Relaxed crystal structures

CsGaOCl2 (Pbcm), relaxed in HSE06:
{"group": "Pbcm", "cell": {"a": 6.663, "b": 13.989, "c": 6.008}, "sites": [["Cs", "4d", 0.8739, 0.3918, 0.25], ["Ga", "4d", 0.497, 0.1926, 0.25], ["Cl", "4d", 0.1673, 0.1624, 0.25], ["Cl", "4d", 0.6398, 0.0462, 0.25], ["O", "4c", 0.5846, 0.25, 0]]}

CsGaSCl2 (Immm), relaxed in HSE06:
{"group": "Immm", "cell": {"a": 10.17, "b": 7.172, "c": 10.046}, "sites": [["Cs", "4f", 0.2582, 0.5, 0], ["Ga", "4i", 0, 0, 0.1421], ["S", "4e", 0.1716, 0, 0], ["Cl", "8l", 0, 0.2422, 0.281]]}

CsGaSBr2 (C2/m), relaxed in HSE06:
{"group": "C2/m", "cell": {"a": 13.78, "b": 7.466, "c": 10.048, "beta": 130.16}, "sites": [["Cs", "4i", 0.2488, 0, 0.2527], ["Ga", "4i", 0.0183, 0, 0.6569], ["S", "4i", 0.1647, 0, 0.6228], ["Br", "8j", 0.0328, 0.2497, 0.8164]]}

CsGaSBr2 (P-1), relaxed in HSE06:
{"group": "P-1", "cell": {"a": 7.274, "b": 7.839, "c": 8.013, "alpha": 85.44, "beta": 107.06, "gamma": 113.98}, "sites": [["Cs", "2i", 0.0097, 0.2603, 0.2479], ["Ga", "2i", 0.3588, 0.8733, 0.3542], ["S", "2i", 0.4807, 0.8121, 0.6358], ["Br", "2i", 0.0178, 0.2358, 0.7328], ["Br", "2i", 0.412, 0.7143, 0.1451]]}

CsGaOF2 (Pbcm), relaxed in HSE06:
{"group": "Pbcm", "cell": {"a": 5.537, "b": 12.523, "c": 5.923}, "sites": [["Cs", "4d", 0.9174, 0.3994, 0.25], ["Ga", "4d", 0.4767, 0.1816, 0.25], ["F", "4d", 0.1537, 0.1518, 0.25], ["F", "4d", 0.6126, 0.0494, 0.25], ["O", "4c", 0.5709, 0.25, 0]]}

CsGaSCl2 (Pnma), relaxed in HSE06:
{"group": "Pnma", "cell": {"a": 6.26, "b": 7.223, "c": 15.134}, "sites": [["Cs", "4c", 0.732, 0.75, 0.402], ["Ga", "4c", 0.1199, 0.25, 0.3091], ["S", "4c", 0.7631, 0.25, 0.3254], ["Cl", "8d", 0.2315, 0.0057, 0.39]]}

BaGa2SiS6 (P1), relaxed in HSE06:
{"group": "P1", "cell": {"a": 6.181, "b": 6.26, "c": 6.454, "alpha": 99.15, "beta": 104.53, "gamma": 97.93}, "sites": [["Ba", "1a", 0.583, 0.583, 0.583], ["Si", "1a", 0.2146, 0.7633, 0.0193], ["Ga", "1a", 0.0567, 0.1917, 0.7525], ["Ga", "1a", 0.798, 0.0527, 0.1588], ["S", "1a", 0.474, -0.0191, 0.2752], ["S", "1a", 0.3403, 0.4619, -0.0049], ["S", "1a", 0.0149, 0.3213, 0.4396], ["S", "1a", 0.7177, 0.1391, 0.8242], ["S", "1a", 0.9082, 0.7167, 0.1099], ["S", "1a", 0.1597, 0.8514, 0.7086]]}

CsLiGa2S2Br4 (P1), relaxed in HSE06:
{"group": "P1", "cell": {"a": 7.248, "b": 6.975, "c": 6.601, "alpha": 99.85, "beta": 97.44, "gamma": 104.36}, "sites": [["Cs", "1a", 0.583, 0.583, 0.583], ["Li", "1a", 0.1815, 0.8144, 0.0542], ["Ga", "1a", 0.0042, 0.2184, 0.7487], ["Ga", "1a", 0.7944, 0.1017, 0.1958], ["Br", "1a", 0.4817, 0.0332, 0.3097], ["Br", "1a", 0.2675, 0.4798, 0.9848], ["S", "1a", 0.0013, 0.3359, 0.4529], ["S", "1a", 0.7309, 0.1637, 0.8769], ["Br", "1a", 0.8505, 0.7697, 0.1592], ["Br", "1a", 0.1317, 0.9289, 0.7174]]}

CsLiGa2S2Cl4 (P1), relaxed in HSE06:
{"group": "P1", "cell": {"a": 6.931, "b": 6.688, "c": 6.499, "alpha": 99.29, "beta": 98.31, "gamma": 104.2}, "sites": [["Cs", "1a", 0.583, 0.583, 0.583], ["Li", "1a", 0.1904, 0.8176, 0.0634], ["Ga", "1a", 0.0169, 0.2263, 0.7614], ["Ga", "1a", 0.7987, 0.0999, 0.2025], ["Cl", "1a", 0.4928, 0.0209, 0.3075], ["Cl", "1a", 0.2692, 0.4862, 0.9885], ["S", "1a", 0.0143, 0.3479, 0.4603], ["S", "1a", 0.7268, 0.1647, 0.879], ["Cl", "1a", 0.8714, 0.7852, 0.175], ["Cl", "1a", 0.1418, 0.9442, 0.7459]]}

CsLiGa2Se2Cl4 (P1), relaxed in HSE06:
{"group": "P1", "cell": {"a": 7.013, "b": 6.758, "c": 6.728, "alpha": 99.17, "beta": 98.41, "gamma": 104.28}, "sites": [["Cs", "1a", 0.583, 0.583, 0.583], ["Li", "1a", 0.1837, 0.8146, 0.0675], ["Ga", "1a", 0.0128, 0.2246, 0.7686], ["Ga", "1a", 0.7878, 0.0889, 0.2056], ["Cl", "1a", 0.4865, 0.0057, 0.3101], ["Cl", "1a", 0.2597, 0.484, 0.9894], ["Se", "1a", 0.0153, 0.3542, 0.4621], ["Se", "1a", 0.7033, 0.1561, 0.8762], ["Cl", "1a", 0.8689, 0.7821, 0.1812], ["Cl", "1a", 0.1348, 0.9438, 0.7603]]}

CsLiGa2S2Cl4 (P1), relaxed in HSEsol:
{"group": "P1", "cell": {"a": 6.743, "b": 6.504, "c": 6.395, "alpha": 99.23, "beta": 98.36, "gamma": 103.92}, "sites": [["Cs", "1a", 0.583, 0.583, 0.583], ["Li", "1a", 0.1845, 0.8055, 0.0615], ["Ga", "1a", 0.0153, 0.2184, 0.755], ["Ga", "1a", 0.7914, 0.0955, 0.1975], ["Cl", "1a", 0.4835, 0.0216, 0.3096], ["Cl", "1a", 0.2744, 0.4735, 0.9887], ["S", "1a", 0.0175, 0.3465, 0.4533], ["S", "1a", 0.7173, 0.1611, 0.8705], ["Cl", "1a", 0.858, 0.7702, 0.1677], ["Cl", "1a", 0.1346, 0.9244, 0.7353]]}

CsLiGa2S2Cl4 (P31), relaxed in HSE06:
{"group": "P3_1", "cell": {"a": 10.267, "c": 9.258}, "sites": [["Cs", "3a", 0.6756, 0.6736, 0.583], ["Li", "3a", 0.8536, 0.6246, 0.019], ["Ga", "3a", 0.6842, 0.876, 0.0342], ["Ga", "3a", 0.4234, 0.4827, 0.0031], ["Cl", "3a", 0.9002, 0.6265, 0.2705], ["S", "3a", 0.7138, 0.9162, 0.2714], ["Cl", "3a", 0.418, 0.4608, 0.2473], ["S", "3a", 0.478, 0.7075, 0.9202], ["Cl", "3a", 0.6111, 0.4355, 0.9445], ["Cl", "3a", 0.8819, 0.8577, 0.9506]]}

CsLiGa2S2Cl4 (C2/c), relaxed in HSE06:
{"group": "C2/c", "cell": {"a": 12.962, "b": 16.055, "c": 6.31, "beta": 100.11}, "sites": [["Li", "4e", 0, 0.9904, 0.25], ["Cs", "4e", 0, 0.293, 0.25], ["Ga", "8f", 0.2628, 0.0553, 0.0502], ["Cl", "8f", 0.0842, 0.0893, 0.0476], ["Cl", "8f", 0.3427, 0.1652, 0.211], ["S", "8f", 0.2824, 0.0682, 0.7079]]}
